Relaxed surfaces of WMg3N4 (I-43m)

Miller indices refer to the conventional cell with roughly a = 8.6 Å. A slab's termination, or an adsorbate's site, needn't be the most stable one. Unless it was free, the lattice is the bulk crystal's, which may come from another functional.

A (100) slab (24 Mg, 32 N and 8 W atoms), relaxed in r2SCAN:
64
Lattice="8.6534 0 0 0 8.6534 0 0 0 21.3973" pbc="T T F"
N 7.708 0.946 7.354
N 3.055 1.036 7.38
Mg 5.423 1.047 7.402
N 1.036 3.055 7.38
Mg 3.198 3.198 7.436
Mg 7.606 3.23 7.402
Mg 1.047 5.423 7.402
Mg 5.455 5.455 7.436
N 7.617 5.598 7.38
Mg 3.23 7.606 7.402
N 5.598 7.617 7.38
N 0.946 7.708 7.354
N 5.408 3.246 7.527
N 3.246 5.408 7.527
W 1.128 1.128 7.657
W 7.525 7.525 7.657
W 5.477 3.177 9.426
W 3.177 5.477 9.426
N 1.079 1.079 9.539
N 7.575 7.575 9.539
Mg 3.277 1.081 9.627
N 5.387 1.237 9.614
Mg 1.081 3.277 9.627
N 3.347 3.347 9.647
N 7.416 3.267 9.614
N 5.307 5.307 9.647
N 1.237 5.387 9.614
Mg 7.573 5.376 9.627
N 3.267 7.416 9.614
Mg 5.376 7.573 9.627
Mg 7.542 1.111 9.65
Mg 1.111 7.542 9.65
Mg 1.111 1.111 11.747
N 5.307 3.347 11.75
N 3.347 5.307 11.75
Mg 7.542 7.542 11.747
Mg 5.376 1.081 11.77
N 3.267 1.237 11.783
N 1.237 3.267 11.783
Mg 7.573 3.277 11.77
Mg 1.081 5.376 11.77
N 7.416 5.387 11.783
N 5.387 7.416 11.783
Mg 3.277 7.573 11.77
N 7.575 1.079 11.858
N 1.079 7.575 11.858
W 3.177 3.177 11.972
W 5.477 5.477 11.972
W 7.525 1.128 13.74
W 1.128 7.525 13.74
N 3.246 3.246 13.87
N 5.408 5.408 13.87
N 0.946 0.946 14.043
Mg 3.23 1.047 13.996
N 5.598 1.036 14.017
N 7.617 3.055 14.017
Mg 1.047 3.23 13.996
Mg 5.455 3.198 13.962
Mg 7.606 5.423 13.996
Mg 3.198 5.455 13.962
N 1.036 5.598 14.017
N 3.055 7.617 14.017
Mg 5.423 7.606 13.996
N 7.708 7.708 14.043

A (100) slab with H added as an adsorbate (1 H, 24 Mg, 32 N and 8 W atoms, net moment 0.5 μB), relaxed in r2SCAN with the first 32 atoms held:
65
Lattice="8.6534 0 0 0 8.6534 0 0 0 21.3973" pbc="T T F"
N 7.708 0.946 6.104
N 3.055 1.036 6.13
N 1.036 3.055 6.13
N 7.617 5.598 6.13
N 5.598 7.617 6.13
N 0.946 7.708 6.104
Mg 5.423 1.047 6.152
Mg 3.198 3.198 6.186
Mg 7.606 3.23 6.152
Mg 1.047 5.423 6.152
Mg 5.455 5.455 6.186
Mg 3.23 7.606 6.152
N 5.408 3.246 6.277
N 3.246 5.408 6.277
W 1.128 1.128 6.407
W 7.525 7.525 6.407
W 5.477 3.177 8.176
W 3.177 5.477 8.176
N 1.079 1.079 8.289
N 7.575 7.575 8.289
Mg 3.277 1.081 8.377
Mg 7.542 1.111 8.4
N 5.387 1.237 8.364
Mg 1.081 3.277 8.377
N 3.347 3.347 8.397
N 7.416 3.267 8.364
N 5.307 5.307 8.397
N 1.237 5.387 8.364
Mg 7.573 5.376 8.377
N 3.267 7.416 8.364
Mg 1.111 7.542 8.4
Mg 5.376 7.573 8.377
Mg 1.13 1.13 10.48
Mg 5.374 1.058 10.505
N 3.261 1.214 10.543
N 1.214 3.261 10.543
N 5.336 3.32 10.485
Mg 7.599 3.309 10.481
N 3.319 5.336 10.485
Mg 1.058 5.374 10.505
N 7.438 5.404 10.542
N 5.404 7.437 10.542
Mg 7.513 7.513 10.451
Mg 3.309 7.599 10.481
N 7.58 1.065 10.652
W 3.218 3.218 10.681
W 5.423 5.423 10.705
N 1.065 7.581 10.651
W 7.525 1.239 12.506
W 1.239 7.526 12.506
N 3.236 3.236 12.623
N 5.385 5.385 12.611
Mg 3.305 1.086 12.703
Mg 5.417 3.217 12.714
Mg 1.086 3.303 12.703
Mg 3.217 5.417 12.714
Mg 7.592 5.397 12.688
Mg 5.397 7.593 12.688
N 5.614 1.049 12.803
N 7.622 3.101 12.763
N 1.049 5.615 12.804
N 3.102 7.622 12.763
N 0.857 0.857 12.866
N 7.614 7.614 12.977
H 7.666 7.663 13.999

A (100) slab (24 Mg, 32 N and 8 W atoms), relaxed in HSE06+D4 with the first 32 atoms held:
64
Lattice="8.6534 0 0 0 8.6534 0 0 0 21.3973" pbc="T T F"
N 7.708 0.946 6.104
N 3.055 1.036 6.13
N 1.036 3.055 6.13
N 7.617 5.598 6.13
N 5.598 7.617 6.13
N 0.946 7.708 6.104
Mg 5.423 1.047 6.152
Mg 3.198 3.198 6.186
Mg 7.606 3.23 6.152
Mg 1.047 5.423 6.152
Mg 5.455 5.455 6.186
Mg 3.23 7.606 6.152
N 5.408 3.246 6.277
N 3.246 5.408 6.277
W 1.128 1.128 6.407
W 7.525 7.525 6.407
W 5.477 3.177 8.176
W 3.177 5.477 8.176
N 1.079 1.079 8.289
N 7.575 7.575 8.289
Mg 3.277 1.081 8.377
Mg 7.542 1.111 8.4
N 5.387 1.237 8.364
Mg 1.081 3.277 8.377
N 3.347 3.347 8.397
N 7.416 3.267 8.364
N 5.307 5.307 8.397
N 1.237 5.387 8.364
Mg 7.573 5.376 8.377
N 3.267 7.416 8.364
Mg 1.111 7.542 8.4
Mg 5.376 7.573 8.377
Mg 1.111 1.111 10.461
Mg 5.376 1.082 10.489
N 3.268 1.245 10.502
N 1.245 3.268 10.502
N 5.304 3.349 10.455
Mg 7.571 3.278 10.489
N 3.349 5.304 10.455
Mg 1.082 5.376 10.489
N 7.408 5.385 10.502
N 5.385 7.408 10.502
Mg 7.542 7.542 10.461
Mg 3.278 7.571 10.489
N 7.575 1.078 10.567
N 1.078 7.575 10.567
W 3.173 3.173 10.674
W 5.481 5.481 10.674
W 7.527 1.126 12.432
W 1.126 7.527 12.432
N 3.25 3.25 12.559
Mg 5.459 3.194 12.642
N 5.404 5.404 12.559
Mg 3.194 5.459 12.642
N 0.941 0.941 12.731
Mg 3.223 1.046 12.68
N 5.611 1.032 12.707
N 7.622 3.043 12.707
Mg 1.046 3.223 12.68
Mg 7.607 5.43 12.68
N 1.032 5.611 12.707
N 3.043 7.622 12.707
Mg 5.43 7.607 12.68
N 7.713 7.713 12.731

A (100) slab with H added as an adsorbate (1 H, 24 Mg, 32 N and 8 W atoms, net moment 1 μB), relaxed in HSE06+D4 with the first 32 atoms held:
65
Lattice="8.6534 0 0 0 8.6534 0 0 0 21.3973" pbc="T T F"
N 7.708 0.946 6.104
N 3.055 1.036 6.13
N 1.036 3.055 6.13
N 7.617 5.598 6.13
N 5.598 7.617 6.13
N 0.946 7.708 6.104
Mg 5.423 1.047 6.152
Mg 3.198 3.198 6.186
Mg 7.606 3.23 6.152
Mg 1.047 5.423 6.152
Mg 5.455 5.455 6.186
Mg 3.23 7.606 6.152
N 5.408 3.246 6.277
N 3.246 5.408 6.277
W 1.128 1.128 6.407
W 7.525 7.525 6.407
W 5.477 3.177 8.176
W 3.177 5.477 8.176
N 1.079 1.079 8.289
N 7.575 7.575 8.289
Mg 3.277 1.081 8.377
Mg 7.542 1.111 8.4
N 5.387 1.237 8.364
Mg 1.081 3.277 8.377
N 3.347 3.347 8.397
N 7.416 3.267 8.364
N 5.307 5.307 8.397
N 1.237 5.387 8.364
Mg 7.573 5.376 8.377
N 3.267 7.416 8.364
Mg 1.111 7.542 8.4
Mg 5.376 7.573 8.377
N 5.344 3.311 10.442
N 3.311 5.344 10.442
Mg 7.499 7.498 10.434
Mg 5.366 1.048 10.478
Mg 1.144 1.144 10.452
N 3.263 1.221 10.516
N 1.221 3.263 10.516
Mg 7.612 3.318 10.456
Mg 1.048 5.366 10.478
N 7.426 5.402 10.512
N 5.402 7.426 10.512
Mg 3.318 7.612 10.455
N 7.583 1.064 10.612
N 1.064 7.583 10.612
W 3.244 3.244 10.662
W 5.398 5.398 10.679
W 7.526 1.235 12.448
W 1.236 7.527 12.448
Mg 3.31 1.082 12.635
N 3.241 3.241 12.581
Mg 1.082 3.309 12.635
N 5.375 5.375 12.566
Mg 7.593 5.402 12.622
Mg 5.402 7.593 12.622
N 7.625 3.089 12.712
Mg 5.428 3.207 12.67
Mg 3.207 5.428 12.67
N 3.089 7.625 12.712
N 0.838 0.838 12.813
N 5.625 1.044 12.751
N 1.044 5.626 12.752
N 7.614 7.614 12.904
H 7.662 7.66 13.923
